Relaxed structures: P6422 TaSi2(10-10) on Fd-3m TiW(100) [bcc (100)]

4 cells of TaSi2(10-10) on 6 of TiW(100), with [0001] along [001]; the film is strained by −0.2% and −3.2% in the plane and +1.0% along its normal. The learned potential PET-MAD placed the film on the substrate, for up to three pairs of terminations. DFT then relaxed up to 6 Å on each side of the interface, with the rest of the substrate held and the rest of the film rigid, and the same atoms of each slab alone.

The strained slab of P6422 TaSi2(10-10) alone (72 Si and 36 Ta atoms), relaxed in r2SCAN+rVV10:
108
Lattice="4.4839 4.4839 0 -13.4515 13.4515 0 0 0 25.6" pbc="T T F"
Si -1.911 3.635 7.068
Si 1.367 4.048 7.071
Si -5.274 6.998 7.068
Si -1.996 7.41 7.07
Si -8.636 10.361 7.068
Si -5.359 10.773 7.07
Si -11.999 13.724 7.068
Si -8.722 14.136 7.07
Si 3.652 4.401 7.608
Si 0.288 7.764 7.608
Si -3.074 11.127 7.608
Si -6.436 14.49 7.608
Ta -0.093 2.24 8.352
Ta -0.453 5.441 8.352
Ta -3.456 5.603 8.352
Ta -3.815 8.804 8.352
Ta -6.818 8.966 8.352
Ta -7.178 12.167 8.352
Ta -10.181 12.329 8.352
Ta -10.541 15.53 8.352
Si 1.969 6.083 8.996
Si -1.393 9.445 8.995
Si -4.756 12.808 8.995
Si -8.119 16.171 8.996
Si 1.271 3.828 9.761
Si -1.817 3.853 9.76
Si -5.18 7.216 9.76
Si -2.092 7.191 9.761
Si -8.542 10.579 9.759
Si -5.455 10.554 9.761
Si -11.905 13.941 9.76
Si -8.818 13.917 9.761
Ta 3.65 4.401 10.44
Ta 0.288 7.764 10.44
Ta -3.075 11.127 10.44
Ta -6.438 14.49 10.44
Si -0.218 2.293 11.062
Si -0.328 5.389 11.062
Si -3.581 5.656 11.062
Si -3.691 8.752 11.062
Si -6.944 9.018 11.062
Si -7.054 12.115 11.062
Si -10.307 12.381 11.062
Si -10.417 15.477 11.062
Si 1.969 6.082 11.724
Si -1.394 9.445 11.724
Si -4.757 12.808 11.724
Si -8.12 16.171 11.724
Ta 1.31 3.743 12.513
Ta -1.858 3.938 12.51
Ta -2.053 7.106 12.513
Ta -5.221 7.301 12.51
Ta -5.416 10.469 12.513
Ta -8.584 10.664 12.51
Ta -8.779 13.832 12.513
Ta -11.947 14.027 12.51
Si 3.651 4.401 13.277
Si 0.288 7.764 13.277
Si -3.075 11.127 13.277
Si -6.438 14.49 13.277
Si -0.132 2.213 13.929
Si -0.413 5.465 13.928
Si -3.495 5.576 13.929
Si -3.776 8.828 13.928
Si -6.858 8.939 13.929
Si -7.139 12.19 13.928
Si -10.221 12.302 13.929
Si -10.502 15.553 13.928
Ta 1.969 6.081 14.547
Ta -1.394 9.444 14.547
Ta -4.757 12.807 14.547
Ta -8.12 16.17 14.547
Si 1.337 3.729 15.274
Si -1.888 3.95 15.274
Si -2.026 7.092 15.274
Si -5.251 7.313 15.274
Si -5.389 10.455 15.274
Si -8.614 10.676 15.274
Si -8.752 13.818 15.274
Si -11.976 14.039 15.274
Si 3.65 4.401 15.826
Si 0.287 7.764 15.826
Si -3.076 11.127 15.826
Si -6.439 14.49 15.826
Ta -0.178 2.226 16.646
Ta -0.369 5.453 16.642
Ta -3.541 5.589 16.646
Ta -3.732 8.816 16.642
Ta -6.904 8.951 16.646
Ta -7.094 12.179 16.642
Ta -10.266 12.314 16.646
Ta -10.457 15.542 16.642
Si 1.966 6.084 17.494
Si -1.397 9.447 17.494
Si -4.76 12.809 17.494
Si -8.123 16.172 17.494
Si 1.306 3.646 18.147
Si -2.057 7.009 18.147
Si -5.42 10.372 18.147
Si -8.783 13.735 18.147
Si -1.851 4.04 18.151
Si -5.213 7.403 18.151
Si -8.576 10.766 18.151
Si -11.939 14.129 18.151
Ta 3.651 4.403 18.441
Ta 0.288 7.766 18.441
Ta -3.075 11.129 18.441
Ta -6.437 14.492 18.441

The interface (72 Si, 36 Ta, 48 Ti and 48 W atoms), relaxed in r2SCAN+rVV10:
204
Lattice="4.4839 4.4839 0 -13.4515 13.4515 0 0 0 38.4" pbc="T T F"
Ti -2.236 4.485 7.205
Ti 2.248 4.485 7.205
Ti -6.72 8.969 7.205
Ti -2.236 8.969 7.205
Ti -11.204 13.452 7.205
Ti -6.72 13.452 7.205
W -0.001 2.241 7.454
W -4.485 6.725 7.454
W -0.001 6.725 7.454
W -8.969 11.209 7.454
W -4.485 11.209 7.454
W -8.969 15.693 7.454
W 0 -0.001 8.804
Ti 2.242 2.241 8.784
W -4.483 4.483 8.804
W 0 4.483 8.804
Ti -2.242 6.724 8.784
Ti 2.242 6.724 8.784
W -4.483 8.966 8.804
Ti -6.726 11.208 8.784
Ti -2.242 11.208 8.784
W -8.967 13.45 8.804
W -4.484 13.45 8.804
Ti -6.726 15.692 8.784
Ti -0.003 2.242 10.374
W -2.242 4.483 10.414
W 2.242 4.483 10.414
Ti -4.487 6.726 10.374
Ti -0.003 6.726 10.374
W -6.726 8.967 10.414
W -2.242 8.967 10.414
Ti -8.97 11.21 10.374
Ti -4.487 11.21 10.374
W -11.209 13.451 10.414
W -6.726 13.451 10.414
Ti -8.97 15.694 10.374
Ti 0 0 11.982
W -2.242 2.242 11.982
W 2.242 2.242 11.982
Ti -4.484 4.484 11.982
Ti 0 4.484 11.982
W -6.726 6.726 11.982
W -2.242 6.726 11.982
Ti -8.968 8.968 11.982
Ti -4.484 8.968 11.982
W -11.21 11.21 11.982
W -6.726 11.21 11.982
Ti -8.968 13.451 11.982
W 0.001 2.242 13.485
Ti 2.242 4.485 13.512
Ti -6.724 8.969 13.547
Ti -2.274 4.536 13.592
W -4.445 6.736 13.582
W -0.003 6.755 13.568
Ti -2.217 8.965 13.595
W -9.003 11.201 13.582
W -4.483 11.211 13.559
Ti -11.175 13.401 13.592
Ti -6.75 13.455 13.595
W -8.962 15.666 13.568
Ti -2.281 2.293 15.094
W -0.02 4.546 15.092
W -4.439 8.983 15.146
Ti -2.193 11.156 15.139
Ti -6.77 11.267 15.14
W -4.524 13.441 15.145
Ti -11.167 15.645 15.094
W -8.945 17.877 15.091
W -4.443 4.541 15.233
W -9.006 13.397 15.234
Ti -2.197 6.769 15.261
Ti -6.767 15.655 15.261
Ti 0.002 2.245 16.436
W 2.244 4.486 16.536
W -6.723 8.971 16.515
Ti -4.482 11.218 16.696
W -2.235 4.539 16.775
W -2.182 8.965 16.814
W -11.211 13.402 16.775
W -6.783 13.463 16.813
Ti -4.257 6.836 16.935
Ti 0.025 6.822 16.868
Ti -9.19 11.101 16.941
Ti -8.988 15.602 16.867
W -6.502 6.78 18.022
W -6.942 11.167 18.021
Ti -0.048 0.156 18.069
W -2.067 2.157 18.08
W 2.076 2.335 18.081
Ti 0.053 4.333 18.071
W -1.991 6.745 18.6
Ti -8.284 8.74 18.642
Ti -5.151 9.205 18.632
W -6.97 15.686 18.6
Ti -4.538 4.59 18.809
Ti -8.907 13.356 18.817
Si 2.244 4.487 19.54
Si -2.116 4.162 19.589
Si -11.33 13.784 19.586
Si -4.236 7.09 19.743
Si -9.205 10.859 19.745
Ta -6.131 12.965 19.849
Ta 0.52 6.432 19.912
Ta -2.825 9.471 19.852
Ta -9.475 16.003 19.913
Si -6.706 7.444 20.417
Si -6.73 10.508 20.415
Si -0.065 0.479 20.643
Si 0.075 4.026 20.645
Si -1.214 7.881 20.979
Si -7.738 14.557 20.98
Si -4.478 11.22 21.091
Ta 1.597 2.156 21.702
Ta -1.582 2.35 21.706
Ta -1.764 5.525 21.806
Ta -5.021 5.721 21.802
Ta -5.114 8.841 21.795
Ta -8.322 9.115 21.796
Ta -8.418 12.234 21.801
Ta -11.673 12.431 21.806
Si 0.61 6.146 22.585
Si -2.813 9.512 22.6
Si -6.141 12.928 22.599
Si -9.564 16.296 22.586
Si -3.259 3.985 23.122
Si -10.18 13.973 23.122
Si 0.131 0.636 23.2
Si -0.117 3.87 23.202
Si -3.471 7.214 23.158
Si -6.588 7.33 23.235
Si -6.851 10.628 23.236
Si -9.967 10.742 23.159
Ta -1.118 7.85 23.903
Ta -4.477 11.221 23.915
Ta -7.837 14.591 23.903
Ta 2.249 4.495 23.96
Si 1.659 2.094 24.495
Si -1.645 2.413 24.495
Si -1.746 5.463 24.497
Si -4.979 5.753 24.514
Si -5.082 8.83 24.522
Si -8.356 9.128 24.522
Si -8.459 12.205 24.513
Si -11.692 12.495 24.497
Si 0.555 6.18 25.192
Si -2.795 9.537 25.199
Si -6.159 12.904 25.199
Si -9.509 16.26 25.192
Ta 0.103 0.669 25.962
Ta -0.091 3.837 25.965
Ta -3.259 4.032 25.962
Ta -3.454 7.2 25.965
Ta -6.622 7.395 25.962
Ta -6.817 10.563 25.965
Ta -9.985 10.758 25.962
Ta -10.18 13.926 25.965
Si 2.25 4.496 26.732
Si -1.113 7.859 26.732
Si -4.476 11.222 26.732
Si -7.839 14.585 26.732
Si 1.575 2.199 27.365
Si -1.561 2.304 27.366
Si -1.788 5.562 27.365
Si -4.924 5.667 27.366
Si -5.151 8.925 27.365
Si -8.287 9.03 27.366
Si -8.514 12.288 27.365
Si -11.65 12.393 27.366
Ta 0.567 6.176 28.017
Ta -2.796 9.539 28.017
Ta -6.159 12.901 28.017
Ta -9.522 16.264 28.017
Si 0.031 0.726 28.652
Si -0.022 3.78 28.651
Si -3.332 4.089 28.652
Si -3.385 7.143 28.651
Si -6.695 7.452 28.652
Si -6.748 10.506 28.651
Si -10.057 10.815 28.652
Si -10.111 13.869 28.651
Si 2.246 4.495 29.504
Si -1.117 7.858 29.504
Si -4.479 11.221 29.504
Si -7.842 14.584 29.504
Ta 1.627 2.088 30.076
Ta -1.613 2.413 30.078
Ta -1.736 5.451 30.076
Ta -4.976 5.776 30.078
Ta -5.099 8.814 30.076
Ta -8.339 9.139 30.078
Ta -8.462 12.177 30.076
Ta -11.702 12.502 30.078
Si 0.565 6.178 30.854
Si -2.798 9.541 30.854
Si -6.161 12.904 30.854
Si -9.524 16.267 30.854
Si -0.195 0.651 31.314
Si 0.218 3.86 31.308
Si -3.558 4.014 31.314
Si -3.145 7.223 31.308
Si -6.92 7.377 31.314
Si -6.508 10.586 31.308
Si -10.283 10.74 31.314
Si -9.87 13.949 31.308

The strained slab of P6422 TaSi2(10-10) alone (72 Si and 36 Ta atoms), relaxed in r2SCAN+rVV10:
108
Lattice="4.4839 4.4839 0 -13.4515 13.4515 0 0 0 25.6" pbc="T T F"
Ta 0.575 6.181 7.091
Ta -2.787 9.543 7.091
Ta -6.15 12.906 7.091
Ta -9.513 16.269 7.091
Si 0.277 0.628 7.392
Si -0.244 3.885 7.393
Si -3.086 3.991 7.392
Si -3.607 7.248 7.393
Si -6.448 7.354 7.392
Si -6.97 10.611 7.393
Si -9.811 10.717 7.392
Si -10.333 13.974 7.393
Si 2.257 4.499 8.095
Si -1.106 7.862 8.095
Si -4.469 11.225 8.095
Si -7.832 14.588 8.095
Ta 1.598 2.179 8.921
Ta -1.566 2.335 8.922
Ta -1.765 5.542 8.921
Ta -4.929 5.698 8.922
Ta -5.128 8.905 8.921
Ta -8.292 9.061 8.922
Ta -8.491 12.268 8.921
Ta -11.655 12.424 8.922
Si 0.576 6.181 9.732
Si -2.787 9.543 9.732
Si -6.15 12.906 9.732
Si -9.512 16.269 9.732
Si 0.145 0.617 10.304
Si -0.114 3.898 10.305
Si -3.218 3.98 10.304
Si -6.581 7.343 10.304
Si -3.477 7.261 10.305
Si -6.84 10.624 10.305
Si -9.943 10.705 10.304
Si -10.203 13.986 10.305
Ta 2.257 4.499 11.016
Ta -1.105 7.862 11.016
Ta -4.468 11.225 11.016
Ta -7.831 14.588 11.016
Si 1.641 2.11 11.635
Si -1.611 2.406 11.635
Si -1.722 5.473 11.635
Si -4.974 5.769 11.635
Si -5.084 8.836 11.635
Si -8.336 9.131 11.634
Si -8.447 12.198 11.635
Si -11.699 12.494 11.635
Si 0.576 6.18 12.329
Si -2.787 9.543 12.329
Si -6.15 12.906 12.329
Si -9.513 16.269 12.329
Ta 0.112 0.673 13.081
Ta -0.083 3.842 13.085
Ta -3.251 4.036 13.081
Ta -3.445 7.205 13.085
Ta -6.614 7.399 13.081
Ta -6.808 10.567 13.085
Ta -9.977 10.762 13.081
Ta -10.171 13.93 13.085
Si 2.258 4.501 13.852
Si -1.105 7.864 13.852
Si -4.467 11.227 13.852
Si -7.83 14.589 13.852
Si 1.584 2.204 14.485
Si -1.552 2.308 14.486
Si -1.779 5.566 14.485
Si -4.915 5.671 14.486
Si -5.142 8.929 14.485
Si -8.278 9.034 14.486
Si -8.505 12.292 14.485
Si -11.641 12.397 14.486
Ta 0.575 6.18 15.137
Ta -2.788 9.543 15.137
Ta -6.151 12.906 15.137
Ta -9.514 16.269 15.137
Si 0.04 0.73 15.772
Si -0.013 3.784 15.77
Si -3.323 4.093 15.772
Si -3.376 7.147 15.77
Si -6.686 7.456 15.772
Si -6.739 10.51 15.77
Si -10.049 10.819 15.772
Si -10.102 13.873 15.77
Si 2.255 4.499 16.624
Si -1.108 7.862 16.624
Si -4.471 11.225 16.624
Si -7.834 14.588 16.624
Ta 1.635 2.093 17.195
Ta -1.604 2.418 17.197
Ta -1.728 5.456 17.195
Ta -4.967 5.781 17.197
Ta -5.091 8.819 17.195
Ta -8.33 9.144 17.197
Ta -8.453 12.181 17.195
Ta -11.693 12.507 17.197
Si 0.573 6.182 17.973
Si -2.79 9.545 17.973
Si -6.153 12.908 17.973
Si -9.516 16.271 17.973
Si -0.186 0.655 18.434
Si 0.227 3.864 18.428
Si -3.549 4.018 18.434
Si -3.136 7.227 18.428
Si -6.912 7.381 18.434
Si -6.499 10.59 18.428
Si -10.275 10.744 18.434
Si -9.862 13.953 18.428
